Relaxed surfaces of Y5NaW12O32 (P2/m)

Miller indices refer to the conventional cell with roughly a = 10.1 Å, b = 5.8 Å, c = 11.3 Å, beta = 107.0°. A slab's termination, or an adsorbate's site, needn't be the most stable one. Unless it was free, the lattice is the bulk crystal's, which may come from another functional.

A (001) slab (2 Na, 64 O, 24 W and 10 Y atoms), relaxed in r2SCAN with the first 50 atoms held:
100
Lattice="5.82 0 0 0 10.0715 0 0 0 36.8782" pbc="T T F"
Y 2.91 1.668 13.285
Y 0 6.721 13.269
O 0 3.354 14.305
O 2.91 8.401 14.309
O 1.346 0.754 14.525
O 4.474 0.754 14.525
O 2.91 3.495 14.517
O 1.572 5.831 14.528
O 4.248 5.831 14.528
O 0 8.513 14.537
W 2.91 6.924 15.739
W 0 1.9 15.769
W 1.272 4.081 15.75
W 4.548 4.081 15.75
W 1.643 9.131 15.759
W 4.177 9.131 15.759
O 2.91 5.044 16.659
O 0 10.061 16.662
O 1.437 2.536 16.895
O 4.383 2.536 16.895
O 0 5.022 16.933
O 1.471 7.557 16.938
O 4.349 7.557 16.938
O 2.91 10.055 16.887
Na 2.91 1.676 18.439
Y 0 6.712 18.439
O 1.471 5.867 19.94
O 4.349 5.867 19.94
O 0 8.402 19.945
O 1.437 0.816 19.983
O 4.383 0.816 19.983
O 2.91 3.369 19.991
O 0 3.363 20.217
O 2.91 8.38 20.219
W 0 1.452 21.11
W 1.643 4.293 21.119
W 4.177 4.293 21.119
W 2.91 6.5 21.139
W 1.272 9.343 21.128
W 4.548 9.343 21.128
O 0 4.911 22.342
O 1.346 2.598 22.354
O 4.474 2.598 22.354
O 1.572 7.593 22.35
O 4.248 7.593 22.35
O 2.91 9.929 22.361
O 2.91 5.023 22.569
O 0 10.07 22.573
Y 2.91 1.684 23.593
Y 0 6.703 23.609
Y 0 10.046 7.988
O 0 1.727 9.107
O 1.525 9.183 9.051
O 4.295 9.183 9.051
O 1.436 4.169 9.186
O 4.384 4.169 9.186
O 2.91 6.732 9.178
O 2.91 1.658 9.426
O 0 6.723 9.415
W 1.283 2.65 10.349
W 4.537 2.65 10.349
W 0 4.813 10.298
W 1.655 7.625 10.338
W 4.165 7.625 10.338
W 2.91 9.849 10.38
O 0 8.279 11.53
O 1.56 0.881 11.551
O 4.26 0.881 11.551
O 2.91 3.225 11.57
O 1.348 5.957 11.562
O 4.472 5.957 11.562
O 0 3.375 11.782
O 2.91 8.367 11.797
Y 2.91 5.054 12.824
Y 0 10.055 12.832
Y 0 3.357 24.081
Y 2.91 8.394 24.084
O 2.91 4.935 25.134
O 0 10.043 25.085
O 2.91 0.125 25.3
O 1.573 2.434 25.294
O 4.247 2.434 25.294
O 0 5.171 25.312
O 1.349 7.468 25.318
O 4.471 7.468 25.318
W 1.256 0.725 26.538
W 4.564 0.725 26.538
W 2.91 3.508 26.575
W 1.652 5.784 26.562
W 4.168 5.784 26.562
W 0 8.608 26.551
O 2.91 1.673 27.453
O 0 6.71 27.466
O 1.45 4.162 27.604
O 4.37 4.162 27.604
O 0 1.657 27.654
O 1.417 9.247 27.71
O 4.403 9.247 27.71
O 2.91 6.649 27.769
Na 2.91 8.42 29.084

A (001) slab (2 Na, 64 O, 24 W and 10 Y atoms), relaxed in r2SCAN:
100
Lattice="5.82 0 0 0 10.0715 0 0 0 36.4291" pbc="T T F"
Y 0 9.956 7.942
O 2.91 1.546 8.64
O 0 6.889 8.565
O 1.233 3.965 8.838
O 4.587 3.965 8.838
O 2.91 7.098 8.916
O 0 1.613 9.017
O 1.522 9.267 9.089
O 4.298 9.267 9.089
Y 2.91 5.062 9.243
W 0 5.207 9.951
W 1.601 2.364 10.061
W 4.219 2.364 10.061
W 1.267 7.512 10.093
W 4.553 7.512 10.093
W 2.91 0.209 10.192
O 0 3.36 10.984
O 2.91 3.459 11.049
O 1.508 5.81 11.065
O 4.312 5.81 11.065
O 2.91 8.391 11.111
O 1.488 0.907 11.394
O 4.332 0.907 11.394
O 0 8.306 11.39
Y 0 0.003 12.82
Na 2.91 5.019 12.813
O 0 1.682 14.339
O 1.47 9.23 14.33
O 4.35 9.23 14.33
O 1.437 4.17 14.359
O 4.383 4.17 14.359
O 2.91 6.731 14.358
O 2.91 1.667 14.606
O 0 6.719 14.592
W 1.273 2.629 15.512
W 4.547 2.629 15.512
W 0 4.809 15.488
W 1.644 7.649 15.497
W 4.176 7.649 15.497
W 2.91 9.858 15.524
O 1.572 0.881 16.737
O 4.248 0.881 16.737
O 2.91 3.216 16.743
O 1.345 5.954 16.729
O 4.475 5.954 16.729
O 0 8.269 16.721
O 2.91 8.375 16.95
O 0 3.361 16.955
Y 2.91 5.044 17.971
Y 0 10.062 17.993
Y 0 6.722 18.436
Y 2.91 1.668 18.458
O 0 3.351 19.474
O 2.91 8.409 19.479
O 1.345 0.758 19.7
O 4.475 0.758 19.7
O 2.91 3.496 19.686
O 1.572 5.831 19.692
O 4.248 5.831 19.692
O 0 8.515 19.708
W 0 1.903 20.941
W 1.273 4.083 20.917
W 4.547 4.083 20.917
W 2.91 6.925 20.905
W 1.644 9.135 20.932
W 4.176 9.135 20.932
O 2.91 5.044 21.823
O 0 10.064 21.837
O 1.437 2.542 22.07
O 4.383 2.542 22.07
O 0 5.03 22.09
O 1.47 7.554 22.099
O 4.35 7.554 22.099
O 2.91 10.052 22.071
Na 2.91 1.693 23.616
Y 0 6.709 23.609
O 1.488 5.804 25.036
O 4.332 5.804 25.036
O 0 8.478 25.039
O 2.91 8.393 25.319
O 1.508 0.902 25.364
O 4.312 0.902 25.364
O 2.91 3.253 25.38
O 0 3.352 25.445
W 2.91 6.502 26.237
W 1.267 9.272 26.336
W 4.553 9.272 26.336
W 1.601 4.348 26.368
W 4.219 4.348 26.368
W 0 1.505 26.478
Y 2.91 1.65 27.186
O 1.522 7.516 27.34
O 4.298 7.516 27.34
O 0 5.099 27.412
O 2.91 9.686 27.513
O 1.233 2.747 27.591
O 4.587 2.747 27.591
O 2.91 5.166 27.789
O 0 9.894 27.864
Y 0 6.827 28.488

A (001) slab (2 Na, 64 O, 24 W and 10 Y atoms), relaxed in r2SCAN with the first 48 atoms held:
100
Lattice="5.82 0 0 0 10.0715 0 0 0 35.3775" pbc="T T F"
O 2.91 1.689 12.808
O 0 6.713 12.804
O 0 1.801 13.036
O 1.346 4.114 13.024
O 4.474 4.114 13.024
O 2.91 6.855 13.016
O 1.572 9.191 13.027
O 4.248 9.191 13.027
W 2.91 0.212 14.238
W 1.272 7.441 14.249
W 4.548 7.441 14.249
W 1.643 2.419 14.258
W 4.177 2.419 14.258
W 0 5.26 14.268
O 0 3.349 15.161
O 2.91 8.403 15.158
O 1.471 0.845 15.438
O 4.349 0.845 15.438
O 2.91 3.343 15.386
O 1.437 5.896 15.394
O 4.383 5.896 15.394
O 0 8.382 15.432
Y 0 0 16.938
Na 2.91 5.036 16.938
O 0 1.69 18.444
O 1.471 9.227 18.439
O 4.349 9.227 18.439
O 1.437 4.176 18.483
O 4.383 4.176 18.483
O 2.91 6.729 18.49
O 2.91 1.668 18.719
O 0 6.723 18.716
W 1.272 2.631 19.627
W 4.548 2.631 19.627
W 0 4.811 19.609
W 1.643 7.652 19.618
W 4.177 7.652 19.618
W 2.91 9.86 19.639
O 1.572 0.881 20.849
O 4.248 0.881 20.849
O 0 8.27 20.841
O 2.91 3.217 20.86
O 1.346 5.958 20.853
O 4.474 5.958 20.853
O 0 3.358 21.073
O 2.91 8.382 21.068
Y 2.91 5.044 22.092
Y 0 10.063 22.108
O 2.91 0.084 7.552
O 0 5.096 7.737
O 1.434 7.577 7.693
O 4.386 7.577 7.693
O 0 0.035 7.892
O 1.393 2.618 7.95
O 4.427 2.618 7.95
O 2.91 5.036 7.905
W 1.672 0.876 8.793
W 4.148 0.876 8.793
W 2.91 3.321 8.761
W 1.243 6.043 8.85
W 4.577 6.043 8.85
W 0 8.212 8.774
O 0 1.542 10.077
O 1.585 4.305 10.09
O 4.235 4.305 10.09
O 2.91 6.61 10.09
O 1.375 9.383 10.06
O 4.445 9.383 10.06
O 2.91 1.89 10.172
O 0 6.841 10.292
Y 0 3.356 11.286
Y 2.91 8.397 11.31
Y 0 0.025 11.77
Y 2.91 5.044 11.791
Y 2.91 1.659 22.554
Y 0 6.729 22.555
O 0 3.348 23.583
O 2.91 8.4 23.57
O 1.344 0.78 23.82
O 4.476 0.78 23.82
O 2.91 3.474 23.818
O 1.554 5.804 23.821
O 4.266 5.804 23.821
O 0 8.518 23.829
W 1.279 4.083 25.015
W 4.541 4.083 25.015
W 2.91 6.942 25.013
W 1.66 9.141 25.033
W 4.16 9.141 25.033
W 0 1.895 25.051
O 0 0.008 25.966
O 2.91 5.038 25.953
O 1.416 2.552 26.212
O 4.404 2.552 26.212
O 0 4.99 26.267
O 2.91 9.992 26.282
O 1.546 7.617 26.373
O 4.274 7.617 26.373
Y 0 6.764 27.409
Na 2.91 1.658 27.537

A (10-2) slab (3 Na, 96 O, 36 W and 15 Y atoms), relaxed in r2SCAN with the first 79 atoms held:
150
Lattice="5.82 0 0 0 19.9522 0 0 0 33.5564" pbc="T T F"
Y 2.91 4.45 12.447
O 0 6.42 12.393
O 0 0.595 12.866
O 2.91 0.812 12.996
Y 0 2.788 12.963
O 1.437 15.828 13.096
O 4.383 15.828 13.096
W 1.272 7.813 13.216
W 4.548 7.813 13.216
O 2.91 9.114 13.46
O 0 9.245 13.702
W 0 16.972 13.7
O 1.346 4.352 13.984
O 4.474 4.352 13.984
Y 0 11.48 14.055
O 1.346 18.608 14.126
O 4.474 18.608 14.126
W 0 5.989 14.41
O 0 13.716 14.408
O 2.91 13.846 14.651
W 1.272 15.147 14.894
W 4.548 15.147 14.894
O 1.437 7.133 15.014
O 4.383 7.133 15.014
Y 0 0.22 15.148
O 2.91 2.196 15.114
O 0 2.413 15.244
O 2.91 16.307 15.615
O 0 16.541 15.717
Y 2.91 18.51 15.663
O 1.471 11.581 15.774
O 4.349 11.581 15.774
W 1.643 3.594 15.939
W 4.177 3.594 15.939
O 0 4.864 16.195
O 2.91 4.981 16.388
W 2.91 12.762 16.441
O 1.572 0.152 16.688
O 4.248 0.152 16.688
Na 2.91 7.244 16.778
O 1.572 14.336 16.869
O 4.248 14.336 16.869
W 2.91 1.726 17.115
O 2.91 9.507 17.168
O 0 9.625 17.361
W 1.643 10.894 17.618
W 4.177 10.894 17.618
O 1.471 2.907 17.782
O 4.349 2.907 17.782
O 0 17.9 17.84
Y 2.91 15.931 17.893
O 2.91 18.134 17.942
O 0 12.075 18.312
O 2.91 12.292 18.443
Y 0 14.269 18.409
O 1.437 7.356 18.542
O 4.383 7.356 18.542
W 1.272 19.293 18.662
W 4.548 19.293 18.662
O 2.91 0.642 18.906
O 0 0.773 19.148
W 0 8.5 19.146
O 1.346 15.832 19.43
O 4.474 15.832 19.43
Y 0 3.008 19.501
O 1.346 10.136 19.573
O 4.474 10.136 19.573
O 0 5.244 19.854
W 0 17.469 19.857
O 2.91 5.374 20.097
W 1.272 6.675 20.341
W 4.548 6.675 20.341
O 1.437 18.613 20.46
O 4.383 18.613 20.46
Y 0 11.7 20.594
O 2.91 13.676 20.56
O 0 13.893 20.691
Y 2.91 10.038 21.109
O 0 8.069 21.163
O 1.417 4.498 7.715
O 4.403 4.498 7.715
W 0 5.61 8.467
O 1.269 7.181 8.793
O 4.552 7.181 8.793
Y 0 0.198 8.893
O 0 2.287 8.851
O 2.91 2.374 9.173
W 1.292 3.704 9.455
W 4.528 3.704 9.455
Y 0 8.748 9.628
O 2.91 10.661 9.592
O 0 11.011 9.607
O 2.91 4.829 10.186
Y 2.91 7.057 10.164
O 1.526 19.938 10.239
O 4.294 19.938 10.239
O 2.91 13.307 10.333
O 0 5.022 10.386
W 1.547 11.933 10.555
W 4.273 11.933 10.555
O 0 13.108 10.899
W 2.91 1.273 11.005
O 1.537 8.644 11.238
O 4.283 8.644 11.238
O 1.562 2.84 11.397
O 4.258 2.84 11.397
Na 2.91 15.6 11.432
W 2.91 10.145 11.643
O 2.91 17.948 11.636
O 0 18.08 11.9
W 1.655 19.348 12.185
W 4.165 19.348 12.185
O 1.527 11.482 12.388
O 4.293 11.482 12.388
O 2.91 6.662 12.48
O 1.538 3.008 21.127
O 4.282 3.008 21.127
O 2.91 7.811 21.059
W 1.649 15.075 21.413
W 4.171 15.075 21.413
O 0 16.385 21.621
W 2.91 4.338 21.903
O 2.91 16.478 21.901
O 1.559 11.585 22.14
O 4.261 11.585 22.14
Na 2.91 18.748 22.195
O 1.534 5.841 22.31
O 4.286 5.841 22.31
O 0 1.379 22.565
W 2.91 13.221 22.589
W 1.547 2.532 22.958
W 4.273 2.532 22.958
O 2.91 1.165 23.16
O 0 9.409 23.212
O 1.467 14.343 23.178
O 4.353 14.343 23.178
O 2.91 9.643 23.348
Y 2.91 7.455 23.398
O 0 3.431 23.921
O 2.91 3.79 23.941
Y 0 5.688 23.923
W 1.261 10.851 24.09
W 4.559 10.851 24.09
O 2.91 12.085 24.368
O 0 12.182 24.677
O 1.263 7.259 24.768
O 4.557 7.259 24.768
W 0 8.814 25.061
O 1.429 9.876 25.765
O 4.391 9.876 25.765

A (10-1) slab (2 Na, 64 O, 24 W and 10 Y atoms), relaxed in r2SCAN with the first 46 atoms held:
100
Lattice="5.82 0 0 0 12.7065 0 0 0 31.9099" pbc="T T F"
O 2.91 10.314 12.402
O 0 7.422 12.593
O 2.91 7.677 12.585
O 0 10.535 12.565
W 1.272 9.034 12.739
W 4.548 9.034 12.739
O 1.572 3.786 13.244
O 4.248 3.786 13.244
O 1.471 0.828 13.436
O 4.349 0.828 13.436
W 2.91 2.181 13.532
Y 2.91 5.666 13.486
W 0 7.897 14.601
Y 0 4.385 14.664
O 1.437 9.189 14.656
O 4.383 9.189 14.656
O 1.346 6.236 14.917
O 4.474 6.236 14.917
W 1.643 0.998 15.396
W 4.177 0.998 15.396
O 0 2.362 15.517
O 2.91 2.614 15.542
O 2.91 12.258 15.584
O 0 12.447 15.708
Na 2.91 10.046 16.202
O 0 7.646 16.695
O 2.91 7.835 16.819
O 2.91 4.772 16.862
O 0 5.024 16.887
W 1.643 6.389 17.008
W 4.177 6.389 17.008
O 1.346 1.151 17.487
O 4.474 1.151 17.487
Y 0 3.001 17.739
O 1.437 10.903 17.748
O 4.383 10.903 17.748
W 0 12.196 17.803
Y 2.91 1.721 18.917
W 2.91 5.206 18.871
O 1.471 6.558 18.967
O 4.349 6.558 18.967
O 1.572 3.6 19.16
O 4.248 3.6 19.16
W 1.272 11.059 19.664
W 4.548 11.059 19.664
O 0 12.671 19.81
O 2.91 12.683 7.798
O 0 10.321 8.108
O 2.91 10 8.269
O 0 0.084 8.376
W 1.532 11.556 8.581
W 4.288 11.556 8.581
Na 2.91 2.035 8.827
O 1.269 6.526 9.036
O 4.551 6.526 9.036
Y 0 8.311 9.124
O 1.409 3.644 9.206
O 4.411 3.644 9.206
W 0 4.992 9.415
Y 2.91 7.031 10.335
W 2.91 10.456 10.332
O 1.533 12.007 10.424
O 4.287 12.007 10.424
O 1.539 8.911 10.606
O 4.281 8.911 10.606
W 1.277 3.694 11.148
W 4.543 3.694 11.148
O 0 2.192 11.271
O 2.91 5.023 11.283
O 2.91 2.39 11.375
O 0 5.302 11.388
Y 0 12.7 11.977
O 0 9.55 19.848
O 2.91 12.41 19.804
O 2.91 9.784 19.995
Y 0 7.358 20.522
O 0 2.1 21.033
O 2.91 4.993 20.951
O 2.91 2.354 21.102
O 0 5.199 21.146
W 1.281 3.7 21.305
W 4.539 3.7 21.305
O 1.532 11.183 21.774
O 4.288 11.183 21.774
O 1.547 8.115 21.963
O 4.273 8.115 21.963
Y 2.91 0.379 22.1
W 2.91 9.646 22.07
W 0 2.413 23.018
O 1.421 3.739 23.206
O 4.4 3.739 23.206
Y 0 11.793 23.306
O 1.272 0.839 23.388
O 4.548 0.839 23.388
W 1.54 8.535 23.826
W 4.28 8.535 23.826
O 0 7.35 23.931
O 2.91 10.118 24.111
O 0 9.767 24.31
O 2.91 7.512 24.686

A (102) slab (3 Na, 96 O, 36 W and 15 Y atoms), relaxed in r2SCAN with the first 85 atoms held:
150
Lattice="5.82 0 0 0 25.8607 0 0 0 32.0917" pbc="T T F"
W 1.272 24.592 12.512
W 4.548 24.592 12.512
O 2.91 8.842 12.556
O 1.471 15.314 12.863
O 4.349 15.314 12.863
O 1.437 22.71 12.908
O 4.383 22.71 12.908
O 2.91 3.258 13.005
O 0 3.265 13.259
W 1.643 13.391 13.278
W 4.177 13.391 13.278
Y 2.91 6.72 13.467
W 2.91 1.319 13.688
O 1.346 11.336 13.693
O 4.474 11.336 13.693
O 2.91 25.087 13.74
O 0 17.615 13.925
Na 2.91 21.284 13.953
O 0 24.953 13.98
O 1.346 5.372 14.213
O 4.474 5.372 14.213
W 2.91 15.389 14.218
O 2.91 17.481 14.166
Y 2.91 9.988 14.438
W 1.643 3.317 14.628
W 4.177 3.317 14.628
O 0 13.442 14.647
O 2.91 13.449 14.9
O 1.471 1.394 15.042
O 4.349 1.394 15.042
O 1.437 19.858 14.997
O 4.383 19.858 14.997
O 0 7.826 15.097
O 2.91 7.866 15.349
W 1.272 17.977 15.393
W 4.548 17.977 15.393
Y 0 11.318 15.561
O 0 3.785 15.835
W 0 5.895 15.821
O 1.572 15.877 15.774
O 4.248 15.877 15.774
O 2.91 3.686 16.038
Y 0 0 16.054
O 2.91 22.175 16.069
O 1.572 9.984 16.334
O 4.248 9.984 16.334
W 0 19.966 16.286
O 0 22.076 16.272
Y 0 14.543 16.547
W 1.272 7.884 16.714
W 4.548 7.884 16.714
O 2.91 17.995 16.758
O 0 18.035 17.01
O 1.437 6.002 17.11
O 4.383 6.002 17.11
O 1.471 24.467 17.065
O 4.349 24.467 17.065
O 2.91 12.411 17.207
O 0 12.418 17.46
W 1.643 22.544 17.48
W 4.177 22.544 17.48
Y 2.91 15.873 17.669
O 2.91 8.38 17.942
W 2.91 10.472 17.89
O 1.346 20.489 17.895
O 4.474 20.489 17.895
O 0 0.907 18.127
Na 2.91 4.577 18.155
O 0 8.246 18.182
O 2.91 0.773 18.368
O 1.346 14.525 18.414
O 4.474 14.525 18.414
W 2.91 24.542 18.419
Y 2.91 19.141 18.64
W 1.643 12.47 18.829
W 4.177 12.47 18.829
O 0 22.595 18.849
O 2.91 22.602 19.102
O 1.437 3.151 19.199
O 4.383 3.151 19.199
O 1.471 10.547 19.244
O 4.349 10.547 19.244
W 1.272 1.269 19.595
W 4.548 1.269 19.595
O 2.91 17.019 19.551
O 2.91 3.613 7.816
O 0 4.022 7.971
Y 0 7.304 7.976
O 1.571 6.141 8.493
O 4.249 6.141 8.493
W 1.598 4.158 9.107
W 4.222 4.158 9.107
O 1.48 2.218 9.711
O 4.34 2.218 9.711
O 0 8.496 9.682
O 2.91 8.312 9.946
W 2.91 6.164 10.009
Y 2.91 0.762 10.282
O 0 4.312 10.478
O 2.91 4.279 10.715
O 1.437 10.694 10.785
O 4.384 10.694 10.785
O 0 24.475 10.859
W 1.288 8.82 11.2
W 4.532 8.82 11.2
O 2.91 24.518 11.231
Y 0 2.179 11.316
O 1.559 6.726 11.553
O 4.261 6.726 11.553
W 0 22.646 11.697
O 2.91 13.062 11.862
W 0 10.807 12.065
O 0 12.964 12.066
Y 0 16.594 12.111
O 1.551 0.768 12.159
O 4.269 0.768 12.159
Y 0 5.389 12.378
O 0 8.884 12.802
O 0 16.974 19.267
Y 0 20.478 19.832
W 0 15.048 20.012
O 1.566 25.098 19.962
O 4.254 25.098 19.962
O 0 12.987 20.058
O 2.91 12.842 20.254
W 0 3.188 20.415
O 1.59 19.145 20.498
O 4.23 19.145 20.498
Y 0 23.696 20.788
O 2.91 1.374 20.877
W 1.243 17.065 20.903
W 4.577 17.065 20.903
O 0 1.359 21.256
O 1.414 15.173 21.333
O 4.406 15.173 21.333
O 2.91 21.418 21.462
O 0 21.662 21.648
Y 2.91 25.204 21.83
Na 2.91 13.795 22.21
O 2.91 17.61 22.188
W 2.91 19.562 22.171
O 0 17.445 22.318
O 1.512 23.699 22.404
O 4.308 23.699 22.404
W 1.637 21.867 23.109
W 4.183 21.867 23.109
O 1.408 19.861 23.173
O 4.412 19.861 23.173
O 0 22.087 24.181
O 2.91 22.219 24.535

A (001) slab (4 Na, 128 O, 48 W and 20 Y atoms), relaxed in r2SCAN:
200
Lattice="10.0715 0 0 0 11.6401 0 0 0 36.8782" pbc="T T F"
Na 5.033 8.666 7.844
Y 0.007 0.029 8.034
O 1.741 0.001 9.104
O 9.192 1.514 9.095
O 6.772 8.736 9.146
O 9.216 10.133 9.08
O 4.175 10.23 9.138
O 4.183 1.447 9.203
O 6.731 2.907 9.177
O 9.217 4.344 9.195
O 4.161 4.381 9.191
O 1.69 5.815 9.18
O 4.149 7.225 9.163
O 9.236 7.289 9.212
O 1.652 2.871 9.429
O 6.697 5.836 9.427
O 1.677 8.761 9.414
O 6.737 11.63 9.399
W 4.828 0.004 10.295
W 7.616 1.67 10.346
W 7.643 4.184 10.299
W 2.611 4.557 10.306
W 4.789 5.804 10.334
W 2.605 7.062 10.321
W 7.658 7.456 10.316
W 9.867 8.696 10.344
W 2.655 1.294 10.362
W 9.842 2.954 10.362
W 7.647 9.985 10.355
W 2.662 10.352 10.368
O 0.89 1.537 11.542
O 0.912 10.107 11.533
O 5.977 10.278 11.549
O 8.284 11.63 11.531
O 5.961 1.34 11.562
O 3.213 2.861 11.582
O 0.858 4.218 11.587
O 5.919 4.49 11.572
O 8.25 5.836 11.563
O 5.931 7.171 11.561
O 0.879 7.421 11.579
O 3.23 8.774 11.569
O 3.411 0.004 11.785
O 8.354 2.934 11.786
O 3.315 5.805 11.784
O 8.399 8.715 11.783
Y 10.063 0 12.82
Y 5.041 2.917 12.807
Y 10.055 5.822 12.816
Y 5.046 8.724 12.809
Y 1.664 2.901 13.285
Y 6.712 5.823 13.256
Y 1.673 8.741 13.286
Y 6.725 11.638 13.273
O 3.344 0 14.303
O 8.402 2.908 14.311
O 3.363 5.823 14.307
O 8.395 8.734 14.309
O 8.509 0.001 14.537
O 0.749 1.343 14.525
O 5.831 1.57 14.524
O 3.494 2.914 14.518
O 5.832 4.248 14.532
O 0.755 4.476 14.524
O 8.511 5.821 14.535
O 0.756 7.17 14.521
O 5.831 7.394 14.534
O 3.495 8.728 14.519
O 5.83 10.071 14.525
O 0.749 10.294 14.522
W 4.078 1.273 15.747
W 6.923 2.912 15.739
W 6.922 8.73 15.741
W 4.078 10.369 15.748
W 1.897 0.001 15.77
W 9.13 1.645 15.763
W 9.131 4.179 15.757
W 4.082 4.549 15.753
W 1.901 5.821 15.765
W 4.082 7.093 15.755
W 9.13 7.463 15.755
W 9.128 9.997 15.761
O 10.059 -0.001 16.662
O 5.042 2.907 16.658
O 10.06 5.822 16.658
O 5.042 8.735 16.66
O 5.02 0.001 16.929
O 2.535 1.438 16.894
O 7.555 1.472 16.94
O 10.055 2.912 16.887
O 7.557 4.35 16.938
O 2.535 4.384 16.893
O 5.021 5.82 16.94
O 2.534 7.258 16.894
O 7.558 7.292 16.939
O 10.054 8.73 16.885
O 2.534 10.204 16.895
O 7.556 10.17 16.94
Y 6.708 0.001 18.439
Na 1.677 2.911 18.439
Y 6.716 5.821 18.439
Na 1.675 8.731 18.439
O 8.403 0 19.939
O 5.866 1.472 19.94
O 5.868 4.35 19.938
O 8.403 5.821 19.949
O 5.869 7.292 19.939
O 5.867 10.17 19.94
O 0.818 1.438 19.984
O 3.37 2.91 19.994
O 0.818 4.384 19.983
O 0.818 7.258 19.984
O 3.369 8.732 19.991
O 0.818 10.204 19.985
O 3.364 0.002 20.22
O 8.382 2.915 20.218
O 3.365 5.82 20.216
O 8.382 8.727 20.22
W 1.451 0.001 21.113
W 9.341 1.273 21.123
W 4.294 1.643 21.123
W 6.502 2.91 21.137
W 4.295 4.177 21.118
W 9.346 4.549 21.13
W 1.455 5.821 21.108
W 9.345 7.094 21.132
W 4.294 7.465 21.116
W 6.501 8.732 21.14
W 4.293 9.999 21.121
W 9.341 10.369 21.126
O 4.913 0.001 22.343
O 7.593 1.574 22.345
O 4.915 5.821 22.342
O 7.592 10.068 22.346
O 2.596 1.35 22.357
O 9.929 2.908 22.36
O 7.594 4.251 22.353
O 2.603 4.474 22.356
O 2.604 7.163 22.353
O 7.593 7.39 22.354
O 9.93 8.734 22.36
O 2.597 10.296 22.354
O 10.061 0.003 22.571
O 5.029 2.914 22.569
O 0.009 5.82 22.575
O 5.022 8.728 22.568
Y 6.712 0.003 23.622
Y 1.679 2.921 23.592
Y 6.699 5.818 23.605
Y 1.689 8.721 23.593
Y 3.369 0.002 24.062
Y 8.377 2.904 24.069
Y 3.361 5.82 24.059
Y 8.382 8.737 24.071
O 5.025 2.895 25.095
O 10.013 5.824 25.093
O 5.07 8.754 25.093
O 0.037 11.625 25.094
O 5.173 0.016 25.315
O 7.493 1.351 25.317
O 2.474 1.601 25.299
O 0.122 2.954 25.309
O 2.44 4.287 25.345
O 7.447 4.458 25.329
O 5.139 5.81 25.347
O 7.463 7.16 25.316
O 2.462 7.357 25.337
O 0.139 8.681 25.296
O 2.495 10.038 25.291
O 7.505 10.31 25.306
W 3.556 2.876 26.534
W 5.777 4.165 26.523
W 0.69 4.532 26.511
W 0.697 7.114 26.516
W 5.808 7.49 26.532
W 3.582 8.774 26.516
W 8.635 11.624 26.544
W 0.748 1.242 26.557
W 5.766 1.636 26.562
W 8.596 5.824 26.584
W 5.781 10.004 26.579
W 0.742 10.377 26.572
O 1.7 8.691 27.45
O 6.727 0.016 27.452
O 1.676 2.941 27.464
O 6.687 5.81 27.479
O 9.275 1.405 27.715
O 4.188 1.469 27.667
O 6.652 2.916 27.733
O 9.249 4.41 27.74
O 9.241 7.267 27.675
O 6.693 8.727 27.702
O 4.207 10.164 27.683
O 9.263 10.201 27.687
O 1.663 11.635 27.698
O 4.208 4.313 27.798
O 1.611 5.821 27.774
O 4.232 7.334 27.783
Y 3.346 5.849 28.844
Na 8.39 2.846 29.035
